Relaxed point defects in ZrGe2O6 (Pbcn)

Each is one defect in a periodic cell, named by the atoms that it adds and removes. Nearby atoms may have rearranged, and its site needn't be the most stable one. Unless it was free, the lattice is the bulk crystal's, which may come from another functional.

Ge in place of one O atom (Ge33O95Zr16, charge +2), loosely relaxed in r2SCAN:
144
Lattice="0 -10.5018 0 0 -5.2509 9.9298 -13.715 0 0" pbc="T T T"
O -12.509 -7.494 0.141
O -12.52 -2.318 0.141
O -8.078 -10.179 0.159
O -8.076 -4.903 0.171
O -1.152 -5.707 0.347
O -5.694 -8.344 0.354
O -5.696 -3.081 0.358
O -1.129 -0.458 0.371
O -10.187 -0.774 0.625
O -10.406 -8.445 0.657
O -10.413 -3.362 0.748
O -10.127 -5.913 0.813
Ge -4.509 -9.651 0.869
Ge -2.354 -7 0.862
Ge -4.507 -4.376 0.87
Ge -2.331 -1.763 0.875
Zr -0.062 -9.279 1.181
Zr -6.823 -6.717 1.23
Zr -0.011 -4.125 1.227
Zr -6.857 -1.497 1.265
Ge -9.123 -9.518 1.479
Ge -11.331 -1.908 1.45
Ge -11.395 -6.989 1.589
Ge -9.167 -4.408 1.619
O -3.559 -11.17 1.684
O -3.273 -8.546 1.668
O -3.568 -5.905 1.674
O -3.264 -3.285 1.681
O -7.974 -8.293 2.137
O -12.363 -10.917 2.162
O -12.562 -5.688 2.16
O -8.033 -3.073 2.192
O -5.603 -10.149 2.318
O -1.251 -7.505 2.305
O -5.609 -4.897 2.307
O -1.197 -2.261 2.319
O -12.488 -8.22 2.597
O -12.341 -2.961 2.635
O -8.095 -5.607 2.66
O -8.014 -10.827 2.76
O -1.129 -10.026 2.807
O -5.682 -7.414 2.814
O -1.155 -4.779 2.823
O -5.692 -2.184 2.835
Ge -10.84 -10.18 2.855
O -10.383 -12.018 3.273
Ge -4.517 -11.37 3.348
Ge -2.348 -8.742 3.341
O -10.434 -7.178 3.294
Ge -4.499 -6.118 3.34
O -10.121 -4.491 3.311
Ge -2.345 -3.481 3.346
Zr -6.823 -9.005 3.713
Zr -0.062 -6.375 3.709
Zr -6.79 -3.816 3.73
Zr -0.092 -11.611 3.795
Ge -9.182 -6.102 4.117
O -3.281 -12.473 4.152
Ge -8.921 -11.491 4.24
O -3.572 -9.847 4.153
O -3.282 -7.22 4.151
O -3.563 -4.598 4.153
Ge -11.433 -3.557 4.16
Ge -11.444 -8.588 4.293
O -8.017 -7.422 4.635
O -7.896 -12.783 4.738
O -12.744 -9.996 4.663
O -12.62 -4.79 4.655
O -5.618 -10.879 4.809
O -1.245 -8.229 4.791
O -5.611 -5.626 4.788
O -1.229 -2.971 4.793
O -12.442 -12.722 5.086
O -8.103 -10.082 5.132
O -8.078 -4.901 5.142
O -12.515 -7.416 5.175
O -1.232 -10.97 5.325
O -5.69 -8.343 5.306
O -1.186 -5.703 5.312
O -5.65 -3.113 5.321
O -10.11 -11.138 5.746
O -10.397 -3.248 5.735
Ge -2.383 -12.297 5.84
Ge -4.516 -9.651 5.826
Ge -2.356 -7.027 5.824
O -10.163 -5.876 5.765
Ge -4.5 -4.433 5.833
O -10.453 -8.493 5.877
Zr -6.845 -6.752 6.209
Zr -0.062 -4.11 6.244
Zr -6.728 -12.024 6.303
Zr -0.084 -9.349 6.258
O -3.275 -13.823 6.638
Ge -11.364 -12.236 6.566
O -3.595 -11.19 6.645
Ge -9.188 -9.634 6.613
O -3.278 -8.563 6.636
Ge -11.379 -6.953 6.639
O -3.581 -5.938 6.644
Ge -9.179 -4.378 6.584
O -7.976 -13.605 7.143
O -12.57 -10.953 7.099
O -8.002 -8.345 7.126
O -12.575 -5.68 7.149
O -1.249 -12.786 7.275
O -5.614 -10.162 7.286
O -1.254 -7.514 7.283
O -5.616 -4.914 7.284
O -12.478 -13.481 7.572
O -8.082 -10.884 7.608
O -12.516 -8.228 7.609
O -8.092 -5.637 7.606
O -5.635 -12.705 7.835
O -1.199 -10.061 7.814
O -5.689 -7.438 7.792
O -1.185 -4.805 7.811
O -10.422 -12.456 8.211
O -10.136 -9.869 8.247
O -10.439 -7.255 8.229
O -10.145 -4.598 8.214
Ge -2.368 -13.99 8.314
Ge -4.488 -11.343 8.333
Ge -2.358 -8.722 8.321
Ge -4.525 -6.126 8.323
Zr -6.823 -14.3 8.705
Zr -0.014 -11.653 8.677
Zr -6.841 -9.023 8.701
Zr -0.03 -6.388 8.692
Ge -11.383 -13.983 9.011
Ge -11.401 -8.796 8.997
Ge -9.188 -6.172 9.014
O -3.583 -15.09 9.126
O -3.273 -12.454 9.127
Ge -9.181 -11.391 9.065
O -3.574 -9.824 9.134
O -3.276 -7.202 9.132
O -12.573 -15.264 9.604
O -7.993 -12.682 9.597
O -12.567 -10.067 9.581
O -7.993 -7.437 9.599
O -1.255 -13.477 9.75
O -5.603 -10.856 9.763
O -1.247 -8.233 9.766
O -5.618 -5.623 9.776

Ge in place of one O atom (Ge33O95Zr16, charge +4), loosely relaxed in r2SCAN:
144
Lattice="0 -10.5018 0 0 -5.2509 9.9298 -13.715 0 0" pbc="T T T"
O -8.113 -10.135 0.165
O -12.503 -7.517 0.159
O -8.095 -4.871 0.152
O -12.509 -2.273 0.178
O -1.154 -5.733 0.318
O -5.699 -3.086 0.341
O -5.718 -8.335 0.35
O -1.137 -0.485 0.415
O -10.451 -8.512 0.811
O -10.151 -5.872 0.786
O -10.417 -3.27 0.788
Ge -2.403 -1.787 0.821
O -10.17 -0.642 0.83
Ge -4.534 -9.638 0.867
Ge -2.354 -7.026 0.863
Ge -4.534 -4.413 0.855
Zr -0.048 -9.323 1.242
Zr -6.864 -6.729 1.228
Zr -0.018 -4.141 1.213
Zr -6.828 -1.494 1.226
Ge -9.19 -9.603 1.579
Ge -11.39 -6.963 1.56
Ge -9.17 -4.357 1.609
Ge -11.375 -1.812 1.564
O -3.577 -11.175 1.668
O -3.278 -8.556 1.674
O -3.569 -5.926 1.678
O -3.321 -3.307 1.664
O -8.044 -8.311 2.157
O -12.578 -5.709 2.153
O -8.023 -3.043 2.175
O -1.264 -2.387 2.227
O -5.617 -10.141 2.322
O -1.231 -7.545 2.309
O -5.617 -4.908 2.305
O -12.509 -11.017 2.375
O -8.087 -10.82 2.631
O -8.086 -5.565 2.645
O -12.411 -3.032 2.613
O -12.443 -8.218 2.688
O -5.704 -7.424 2.811
O -1.18 -4.828 2.808
O -5.688 -2.173 2.827
O -1.155 -10.058 2.858
O -10.386 -7.033 3.243
Ge -4.518 -11.359 3.341
O -10.171 -9.723 3.325
Ge -2.373 -8.733 3.35
Ge -4.527 -6.131 3.34
O -10.099 -4.467 3.317
Ge -2.403 -3.567 3.317
O -10.456 -12.23 3.372
Zr -0.393 -11.798 3.645
Zr -6.83 -8.973 3.712
Zr -0.057 -6.387 3.71
Zr -6.795 -3.782 3.711
O -3.194 -12.43 4.103
Ge -8.941 -11.422 4.105
Ge -11.22 -8.364 4.114
Ge -9.132 -6.01 4.126
Ge -11.422 -3.53 4.117
Ge -11.599 -10.825 4.171
O -3.572 -9.849 4.163
O -3.276 -7.222 4.151
O -3.597 -4.614 4.162
O -8.029 -7.385 4.635
O -7.944 -12.728 4.684
O -12.624 -4.743 4.675
O -5.62 -10.875 4.798
O -1.219 -8.266 4.794
O -5.631 -5.622 4.787
O -1.244 -3.02 4.776
O -12.415 -12.541 4.958
O -8.099 -10.123 5.135
O -12.476 -7.485 5.152
O -8.08 -4.847 5.161
O -1.127 -10.989 5.333
O -5.703 -8.33 5.306
O -1.191 -5.731 5.315
O -5.658 -3.089 5.305
O -10.239 -11.127 5.665
Ge -4.538 -9.649 5.822
O -10.408 -8.474 5.804
Ge -2.376 -7.037 5.83
O -10.17 -5.864 5.775
Ge -4.529 -4.421 5.839
O -10.48 -3.258 5.784
Ge -2.377 -12.301 5.858
Zr -6.854 -6.722 6.221
Zr -6.777 -12.01 6.266
Zr -0.085 -9.334 6.292
Zr -0.118 -4.176 6.269
O -3.273 -13.828 6.635
Ge -11.368 -12.306 6.649
O -3.578 -11.182 6.639
Ge -9.166 -9.592 6.602
O -3.287 -8.563 6.629
O -3.594 -5.933 6.64
Ge -9.205 -4.37 6.609
Ge -11.377 -6.955 6.652
O -12.569 -10.942 7.013
O -8.023 -13.574 7.132
O -8 -8.318 7.122
O -12.6 -5.7 7.157
O -1.244 -12.799 7.279
O -5.626 -10.166 7.279
O -1.241 -7.548 7.263
O -5.638 -4.898 7.28
O -12.507 -13.487 7.593
O -8.139 -10.884 7.571
O -12.486 -8.233 7.613
O -8.12 -5.608 7.62
O -5.668 -12.698 7.811
O -1.173 -10.04 7.786
O -5.701 -7.425 7.79
O -1.212 -4.841 7.842
O -10.157 -9.833 8.222
Ge -2.38 -13.997 8.335
O -10.457 -12.449 8.271
Ge -4.51 -11.365 8.322
Ge -2.388 -8.733 8.307
O -10.452 -7.196 8.286
Ge -4.544 -6.105 8.309
O -10.17 -4.581 8.263
Zr -6.864 -14.276 8.701
Zr -0.008 -11.655 8.677
Zr -6.838 -9.006 8.693
Zr -0.047 -6.418 8.722
O -3.594 -15.098 9.134
Ge -11.396 -14.008 9.084
O -3.277 -12.468 9.124
Ge -9.193 -11.347 9.062
O -3.58 -9.849 9.119
Ge -11.378 -8.747 9.05
O -3.298 -7.207 9.099
Ge -9.194 -6.111 9.077
O -8.028 -12.657 9.592
O -12.561 -10.057 9.563
O -8.019 -7.412 9.606
O -12.571 -15.3 9.667
O -1.264 -8.242 9.734
O -1.243 -13.506 9.767
O -5.624 -10.869 9.756
O -5.634 -5.609 9.762

Ge in place of one O atom (Ge33O95Zr16, charge +6), loosely relaxed in r2SCAN:
144
Lattice="0 -10.5018 0 0 -5.2509 9.9298 -13.715 0 0" pbc="T T T"
O -8.008 -10.17 0.058
O -12.461 -7.522 0.149
O -8.075 -4.883 0.108
O -12.476 -2.27 0.173
O -5.706 -8.337 0.342
O -5.681 -3.077 0.335
O -1.123 -5.716 0.35
O -1.113 -0.472 0.448
O -10.347 -3.28 0.725
O -10.434 -8.551 0.821
O -10.123 -5.898 0.775
Ge -2.386 -1.778 0.834
O -10.106 -0.629 0.755
Ge -4.521 -9.637 0.865
Ge -2.347 -6.999 0.865
Ge -4.505 -4.395 0.853
Zr -0.058 -9.285 1.217
Zr -6.826 -6.708 1.187
Zr -13.686 -4.125 1.222
Zr -6.789 -1.518 1.198
Ge -9.027 -9.527 1.351
Ge -11.287 -1.828 1.488
Ge -11.375 -6.963 1.566
Ge -9.135 -4.386 1.579
O -3.565 -11.161 1.676
O -3.279 -8.536 1.669
O -3.553 -5.901 1.676
O -3.301 -3.282 1.669
O -8.021 -8.271 2.122
O -12.551 -5.715 2.197
O -8.022 -3.049 2.185
O -1.228 -2.363 2.247
O -5.632 -10.151 2.302
O -1.236 -7.527 2.305
O -5.602 -4.897 2.284
O -12.35 -11.045 2.479
O -8.163 -10.702 2.587
O -12.422 -8.216 2.641
O -8.064 -5.59 2.618
O -12.249 -3.068 2.584
O -1.173 -10.017 2.84
O -5.681 -7.411 2.789
O -1.176 -4.794 2.81
O -5.691 -2.168 2.828
O -10.323 -7.215 3.249
O -10.259 -12.16 3.263
Ge -4.523 -11.35 3.337
Ge -2.395 -8.704 3.348
Ge -4.509 -6.117 3.326
O -10.102 -4.575 3.29
Ge -2.395 -3.532 3.325
Zr -0.455 -11.695 3.668
Zr -6.791 -8.937 3.696
Zr -0.147 -6.345 3.712
Zr -6.756 -3.816 3.707
O -3.188 -12.407 4.1
Ge -8.781 -11.471 4.082
Ge -9.106 -6.063 4.105
Ge -11.434 -3.704 4.109
Ge -11.507 -11.199 4.156
O -3.585 -9.837 4.154
Ge -11.458 -8.258 4.207
O -3.277 -7.207 4.15
O -3.581 -4.601 4.151
O -7.975 -7.382 4.623
O -7.854 -12.75 4.704
O -12.434 -9.789 4.653
O -12.708 -4.734 4.698
O -5.647 -10.852 4.787
O -1.228 -8.238 4.793
O -5.614 -5.614 4.768
O -1.242 -2.979 4.785
O -12.432 -12.543 4.91
O -8.214 -10.023 5.018
O -8.08 -4.845 5.119
O -12.545 -7.274 5.205
O -5.677 -8.32 5.302
O -1.242 -5.697 5.34
O -5.615 -3.094 5.304
O -1.181 -10.96 5.364
O -10.277 -11.151 5.571
O -10.427 -8.445 5.746
O -10.178 -5.844 5.747
O -10.488 -3.253 5.733
Ge -4.525 -9.644 5.819
Ge -2.38 -7.051 5.842
Ge -4.494 -4.431 5.83
Ge -2.381 -12.307 5.874
Zr -6.814 -6.713 6.209
Zr -6.695 -12.025 6.292
Zr -0.092 -9.313 6.31
Zr -0.17 -4.169 6.31
O -3.252 -13.839 6.639
O -3.591 -11.19 6.635
Ge -9.173 -9.545 6.569
O -3.269 -8.575 6.637
O -3.588 -5.944 6.644
Ge -9.178 -4.368 6.575
Ge -11.371 -12.33 6.698
Ge -11.387 -6.886 6.675
O -7.986 -13.586 7.109
O -12.568 -10.991 7.06
O -7.984 -8.316 7.096
O -12.602 -5.656 7.217
O -1.237 -12.81 7.291
O -5.617 -10.173 7.271
O -1.227 -7.549 7.272
O -5.616 -4.913 7.261
O -8.156 -10.897 7.479
O -12.496 -13.523 7.596
O -12.47 -8.227 7.599
O -8.109 -5.63 7.562
O -5.606 -12.709 7.821
O -1.168 -10.058 7.819
O -5.676 -7.435 7.785
O -1.226 -4.852 7.888
O -10.157 -9.857 8.168
O -10.425 -7.221 8.246
O -10.143 -4.593 8.24
Ge -2.383 -13.987 8.349
O -10.417 -12.487 8.259
Ge -4.472 -11.341 8.328
Ge -2.359 -8.729 8.324
Ge -4.517 -6.117 8.31
Zr -6.791 -14.282 8.65
Zr -0.005 -11.662 8.693
Zr -6.814 -9.006 8.668
Zr -0.045 -6.42 8.746
Ge -9.162 -11.359 9.018
Ge -11.363 -8.772 9.017
Ge -9.158 -6.151 9.008
O -3.589 -15.087 9.136
Ge -11.388 -14.046 9.075
O -3.253 -12.45 9.13
O -3.56 -9.835 9.128
O -3.267 -7.202 9.106
O -8.004 -12.668 9.561
O -12.536 -10.057 9.577
O -7.99 -7.43 9.58
O -12.553 -15.311 9.709
O -5.599 -10.852 9.741
O -1.227 -13.484 9.77
O -1.234 -8.23 9.752
O -5.6 -5.624 9.754

Ge in place of one O atom (Ge33O95Zr16, charge -2), loosely relaxed in r2SCAN:
144
Lattice="0 -10.5018 0 0 -5.2509 9.9298 -13.715 0 0" pbc="T T T"
O -8.103 -10.143 0.084
O -12.541 -7.502 0.17
O -8.076 -4.882 0.208
O -12.512 -2.274 0.185
O -5.632 -8.319 0.273
O -1.172 -5.718 0.337
O -5.675 -3.098 0.324
O -1.145 -0.474 0.32
O -10.463 -8.446 0.67
O -10.168 -0.697 0.724
O -10.153 -5.877 0.793
O -10.464 -3.304 0.822
Ge -2.344 -1.77 0.84
Ge -4.512 -9.636 0.85
Ge -2.359 -7.022 0.85
Ge -4.516 -4.4 0.851
Zr -0.019 -9.358 1.214
Zr -0.017 -4.094 1.231
Zr -6.819 -6.715 1.256
Zr -6.824 -1.473 1.253
Ge -9.194 -9.555 1.422
O -3.264 -8.552 1.649
Ge -11.389 -6.968 1.59
Ge -9.185 -4.37 1.627
Ge -11.385 -1.764 1.601
O -3.549 -11.179 1.651
O -3.568 -5.918 1.664
O -3.272 -3.308 1.651
O -7.791 -8.323 1.947
O -12.586 -5.673 2.127
O -12.528 -10.937 2.184
O -8.008 -3.071 2.159
O -5.54 -10.124 2.312
O -1.273 -7.497 2.313
O -5.597 -4.883 2.31
O -1.259 -2.265 2.295
O -12.589 -8.163 2.621
O -7.802 -10.952 2.69
O -8.076 -5.576 2.656
O -12.554 -2.984 2.657
O -1.16 -10.042 2.799
O -5.659 -7.412 2.809
O -1.175 -4.79 2.811
O -5.639 -2.206 2.807
O -10.426 -7.072 3.179
O -10.474 -2.067 3.231
Ge -4.511 -11.358 3.331
Ge -2.345 -8.738 3.336
Ge -4.521 -6.122 3.34
O -10.136 -4.552 3.296
Ge -2.362 -3.488 3.329
Ge -9.611 -9.366 3.629
Zr -0.058 -11.687 3.723
Zr -6.945 -9.077 3.72
Zr -0.026 -6.374 3.696
Zr -6.83 -3.783 3.716
Ge -9.148 -11.544 4.03
O -3.276 -12.473 4.137
Ge -11.677 -8.809 4.109
O -3.274 -7.207 4.15
Ge -9.207 -6.066 4.084
O -3.57 -4.596 4.148
Ge -11.407 -3.492 4.089
O -3.549 -9.84 4.153
O -7.978 -7.329 4.615
O -12.579 -4.801 4.617
O -8.002 -12.762 4.653
O -12.772 -10.097 4.672
O -5.567 -10.906 4.802
O -1.243 -8.246 4.795
O -5.616 -5.608 4.793
O -1.243 -3.004 4.783
O -12.487 -12.754 5.133
O -8.106 -4.866 5.133
O -12.51 -7.521 5.151
O -1.215 -10.989 5.305
O -5.701 -8.328 5.299
O -1.164 -5.717 5.298
O -5.693 -3.089 5.296
O -7.828 -10.209 5.431
Ge -2.372 -12.287 5.824
Ge -4.549 -9.637 5.805
Ge -2.353 -7.023 5.812
O -10.157 -5.923 5.759
Ge -4.534 -4.396 5.814
O -10.465 -3.302 5.771
O -10.075 -11.216 5.937
O -10.476 -8.578 6.007
Zr -6.886 -11.955 6.215
Zr -6.856 -6.747 6.202
Zr -0.005 -4.113 6.197
Zr -0.085 -9.369 6.278
O -3.284 -13.813 6.623
Ge -11.376 -12.247 6.602
O -3.576 -11.175 6.637
O -3.284 -8.555 6.621
Ge -11.348 -7.052 6.601
O -3.577 -5.922 6.627
Ge -9.208 -4.388 6.577
Ge -9.164 -9.677 6.653
O -8.034 -13.58 7.12
O -12.606 -10.961 7.124
O -12.559 -5.73 7.09
O -8.018 -8.304 7.162
O -1.247 -12.784 7.27
O -5.593 -10.119 7.297
O -1.258 -7.52 7.273
O -5.618 -4.885 7.275
O -12.502 -13.489 7.601
O -8.113 -5.626 7.591
O -8.054 -10.851 7.734
O -12.539 -8.232 7.662
O -5.691 -12.657 7.765
O -1.216 -10.064 7.806
O -5.689 -7.419 7.789
O -1.151 -4.801 7.773
O -10.167 -4.596 8.222
Ge -2.343 -13.997 8.295
O -10.469 -12.454 8.281
Ge -4.518 -11.357 8.294
O -10.125 -9.845 8.336
Ge -2.379 -8.726 8.305
O -10.476 -7.212 8.29
Ge -4.531 -6.108 8.299
Zr -6.843 -14.238 8.678
Zr -0.023 -11.663 8.699
Zr -6.866 -9.028 8.701
Zr -13.699 -6.414 8.67
Ge -11.394 -13.981 9.024
Ge -9.195 -6.149 9.039
O -3.556 -15.102 9.105
O -3.272 -12.461 9.097
Ge -9.199 -11.374 9.103
O -3.563 -9.843 9.123
Ge -11.384 -8.754 9.077
O -3.289 -7.207 9.104
O -12.57 -15.292 9.58
O -7.999 -12.666 9.579
O -12.589 -10.048 9.591
O -8.005 -7.421 9.608
O -1.253 -8.242 9.743
O -1.25 -13.503 9.751
O -5.596 -10.871 9.75
O -5.61 -5.604 9.754

Ge in place of one O atom (Ge33O95Zr16, charge +3, atomic moments summing to 0.8 μB), loosely relaxed in r2SCAN:
144
Lattice="0 -10.5018 0 0 -5.2509 9.9298 -13.715 0 0" pbc="T T T"
O -8.098 -10.137 0.165
O -12.495 -7.51 0.165
O -8.1 -4.873 0.153
O -12.514 -2.274 0.178
O -5.708 -8.332 0.346
O -1.158 -5.73 0.318
O -5.693 -3.086 0.343
O -1.15 -0.47 0.39
O -10.445 -8.521 0.82
O -10.147 -5.884 0.795
O -10.441 -3.284 0.807
Ge -2.386 -1.781 0.825
O -10.143 -0.664 0.831
Ge -4.523 -9.639 0.861
Ge -2.351 -7.03 0.857
Ge -4.529 -4.416 0.855
Zr -0.035 -9.331 1.248
Zr -6.863 -6.732 1.233
Zr -0.021 -4.134 1.215
Zr -6.826 -1.491 1.225
Ge -9.18 -9.619 1.582
Ge -11.395 -6.967 1.575
Ge -9.181 -4.365 1.613
Ge -11.388 -1.799 1.569
O -3.574 -11.177 1.665
O -3.27 -8.562 1.67
O -3.573 -5.931 1.673
O -3.316 -3.307 1.66
O -12.57 -5.684 2.142
O -8.03 -8.32 2.153
O -8.028 -3.05 2.167
O -1.254 -2.369 2.228
O -12.504 -10.962 2.262
O -5.608 -10.136 2.317
O -1.234 -7.547 2.304
O -5.62 -4.908 2.305
O -8.054 -10.844 2.636
O -8.091 -5.573 2.648
O -12.461 -8.18 2.673
O -12.454 -2.994 2.651
O -5.703 -7.426 2.814
O -1.181 -4.824 2.801
O -5.692 -2.172 2.824
O -1.128 -10.068 2.869
Ge -4.519 -11.357 3.338
O -10.11 -9.784 3.289
Ge -2.353 -8.748 3.348
O -10.389 -7.066 3.263
Ge -4.524 -6.132 3.341
O -10.107 -4.48 3.318
Ge -2.4 -3.554 3.312
O -10.52 -12.258 3.393
Zr -0.304 -11.822 3.696
Zr -6.833 -8.985 3.716
Zr -0.043 -6.387 3.709
Zr -6.812 -3.775 3.709
O -3.228 -12.44 4.11
Ge -9.002 -11.394 4.091
Ge -11.684 -10.716 4.138
O -3.269 -7.224 4.147
Ge -9.141 -6.021 4.132
Ge -11.428 -3.536 4.135
O -3.57 -9.848 4.161
Ge -11.249 -8.387 4.152
O -3.599 -4.61 4.152
O -8.021 -7.389 4.635
O -12.59 -4.823 4.647
O -7.979 -12.708 4.67
O -5.626 -10.866 4.792
O -1.215 -8.266 4.794
O -5.628 -5.623 4.788
O -1.274 -3.028 4.768
O -12.528 -12.812 5.141
O -8.114 -10.129 5.148
O -12.491 -7.462 5.182
O -8.074 -4.853 5.159
O -1.135 -10.989 5.334
O -5.7 -8.331 5.304
O -1.178 -5.722 5.305
O -5.676 -3.087 5.3
O -10.308 -11.11 5.634
Ge -2.381 -12.3 5.846
Ge -4.532 -9.647 5.821
O -10.376 -8.43 5.843
Ge -2.361 -7.023 5.822
O -10.158 -5.86 5.785
Ge -4.53 -4.411 5.83
O -10.444 -3.266 5.794
Zr -6.802 -12.001 6.247
Zr -6.847 -6.723 6.219
Zr -0.049 -4.141 6.226
Zr -0.09 -9.345 6.292
O -3.287 -13.814 6.633
Ge -11.393 -12.327 6.631
O -3.581 -11.175 6.634
Ge -9.173 -9.581 6.613
O -3.285 -8.555 6.626
O -3.588 -5.926 6.633
Ge -9.193 -4.372 6.613
Ge -11.374 -6.95 6.658
O -12.58 -10.943 7.01
O -8.01 -13.577 7.13
O -7.982 -8.322 7.128
O -12.576 -5.677 7.16
O -1.247 -12.784 7.27
O -5.63 -10.161 7.275
O -1.241 -7.538 7.26
O -5.633 -4.894 7.276
O -12.507 -13.489 7.646
O -8.152 -10.888 7.568
O -12.488 -8.226 7.618
O -8.109 -5.611 7.622
O -5.679 -12.686 7.8
O -1.178 -10.033 7.789
O -5.693 -7.421 7.789
O -1.185 -4.813 7.807
O -10.156 -9.825 8.236
Ge -2.36 -13.994 8.318
O -10.456 -12.445 8.262
Ge -4.512 -11.365 8.316
Ge -2.387 -8.723 8.305
O -10.453 -7.191 8.3
Ge -4.532 -6.099 8.303
O -10.152 -4.577 8.276
Zr -6.854 -14.269 8.698
Zr -0.003 -11.659 8.681
Zr -6.831 -9.009 8.698
Zr -0.043 -6.393 8.708
O -3.584 -15.092 9.122
Ge -11.388 -14.005 9.096
O -3.279 -12.467 9.118
Ge -9.2 -11.351 9.063
O -3.584 -9.844 9.113
Ge -11.388 -8.742 9.056
O -3.296 -7.203 9.101
Ge -9.188 -6.112 9.079
O -8.025 -12.657 9.593
O -12.569 -10.056 9.558
O -8.012 -7.416 9.603
O -12.567 -15.3 9.657
O -1.262 -8.238 9.731
O -1.238 -13.498 9.757
O -5.626 -10.868 9.755
O -5.625 -5.606 9.758

Ge in place of one O atom (Ge33O95Zr16, charge +1, atomic moments summing to 0.8 μB), loosely relaxed in r2SCAN:
144
Lattice="0 -10.5018 0 0 -5.2509 9.9298 -13.715 0 0" pbc="T T T"
O -8.068 -10.168 0.131
O -12.511 -7.492 0.156
O -8.078 -4.909 0.169
O -12.489 -2.285 0.168
O -5.687 -8.34 0.335
O -1.164 -5.703 0.343
O -5.689 -3.09 0.335
O -1.115 -0.45 0.379
O -10.425 -8.467 0.692
O -10.136 -0.793 0.673
O -10.125 -5.927 0.81
O -10.423 -3.382 0.765
Ge -4.506 -9.645 0.86
Ge -2.361 -6.997 0.858
Ge -4.509 -4.38 0.863
Ge -2.33 -1.754 0.871
Zr -0.046 -9.263 1.198
Zr -6.825 -6.724 1.229
Zr -0.01 -4.099 1.227
Zr -6.847 -1.502 1.25
Ge -9.118 -9.549 1.468
Ge -11.298 -1.918 1.529
Ge -11.401 -6.98 1.601
Ge -9.167 -4.426 1.627
O -3.552 -11.163 1.676
O -3.273 -8.544 1.663
O -3.577 -5.906 1.669
O -3.266 -3.285 1.669
O -7.967 -8.312 2.126
O -12.561 -5.657 2.141
O -8.004 -3.102 2.163
O -12.235 -10.909 2.273
O -5.582 -10.135 2.315
O -1.272 -7.483 2.311
O -5.61 -4.894 2.305
O -1.224 -2.235 2.327
O -12.564 -8.138 2.634
O -12.452 -2.974 2.626
O -7.951 -10.871 2.711
O -8.078 -5.626 2.657
O -1.109 -10.012 2.809
O -5.686 -7.416 2.813
O -1.166 -4.765 2.814
O -5.675 -2.186 2.819
Ge -10.694 -10.155 3.011
Ge -4.512 -11.364 3.339
Ge -2.341 -8.728 3.342
O -10.444 -7.175 3.285
Ge -4.509 -6.116 3.339
O -10.134 -4.584 3.293
Ge -2.351 -3.468 3.343
O -10.347 -2.026 3.254
Zr -6.837 -9.031 3.71
Zr -0.047 -6.335 3.695
Zr -6.806 -3.803 3.726
Zr -0.065 -11.614 3.796
Ge -9.19 -6.106 4.107
O -3.57 -4.589 4.149
Ge -11.377 -3.492 4.107
O -3.287 -12.469 4.155
Ge -9.02 -11.486 4.153
O -3.56 -9.842 4.151
O -3.286 -7.21 4.153
Ge -11.508 -8.544 4.268
O -8.028 -7.434 4.625
O -12.584 -4.755 4.635
O -7.93 -12.751 4.694
O -12.758 -9.975 4.68
O -5.609 -10.872 4.798
O -1.25 -8.221 4.798
O -5.616 -5.621 4.788
O -1.231 -2.968 4.792
O -12.447 -12.712 5.1
O -8.094 -10.122 5.138
O -8.085 -4.901 5.134
O -12.539 -7.385 5.197
O -1.225 -10.97 5.321
O -5.695 -8.345 5.294
O -1.176 -5.688 5.31
O -5.668 -3.101 5.313
Ge -2.377 -12.291 5.838
O -10.116 -11.175 5.802
Ge -4.512 -9.645 5.82
Ge -2.348 -7.013 5.821
O -10.15 -5.897 5.775
Ge -4.507 -4.417 5.825
O -10.426 -3.278 5.768
O -10.481 -8.501 5.871
Zr -6.859 -6.756 6.197
Zr -0.027 -4.1 6.22
Zr -6.788 -11.997 6.258
Zr -0.085 -9.342 6.272
O -3.278 -13.814 6.635
Ge -11.374 -12.247 6.588
O -3.59 -11.18 6.641
Ge -9.207 -9.647 6.593
O -3.281 -8.55 6.634
Ge -11.373 -6.96 6.647
O -3.578 -5.926 6.638
Ge -9.191 -4.384 6.583
O -7.992 -13.599 7.126
O -12.582 -10.954 7.114
O -8.015 -8.35 7.111
O -12.557 -5.669 7.159
O -1.249 -12.778 7.278
O -5.615 -10.149 7.276
O -1.255 -7.503 7.286
O -5.614 -4.902 7.278
O -12.487 -13.481 7.6
O -8.083 -10.875 7.619
O -12.517 -8.216 7.629
O -8.094 -5.635 7.599
O -5.663 -12.683 7.803
O -1.21 -10.056 7.815
O -5.696 -7.429 7.778
O -1.162 -4.794 7.807
O -10.433 -12.462 8.238
O -10.433 -7.251 8.243
O -10.143 -4.602 8.234
Ge -2.355 -13.99 8.307
Ge -4.501 -11.347 8.316
O -10.141 -9.863 8.253
Ge -2.363 -8.715 8.319
Ge -4.527 -6.121 8.311
Zr -6.826 -14.282 8.683
Zr -0.018 -11.645 8.687
Zr -6.853 -9.029 8.688
Zr -0.013 -6.383 8.701
Ge -11.378 -13.986 9.031
Ge -11.394 -8.781 9.021
Ge -9.183 -6.168 9.024
O -3.573 -15.09 9.119
O -3.278 -12.456 9.118
Ge -9.186 -11.386 9.066
O -3.576 -9.826 9.127
O -3.279 -7.197 9.126
O -12.56 -15.269 9.637
O -7.999 -12.684 9.594
O -12.579 -10.05 9.581
O -7.985 -7.439 9.584
O -1.251 -13.477 9.758
O -5.606 -10.862 9.755
O -1.242 -8.218 9.762
O -5.61 -5.62 9.768
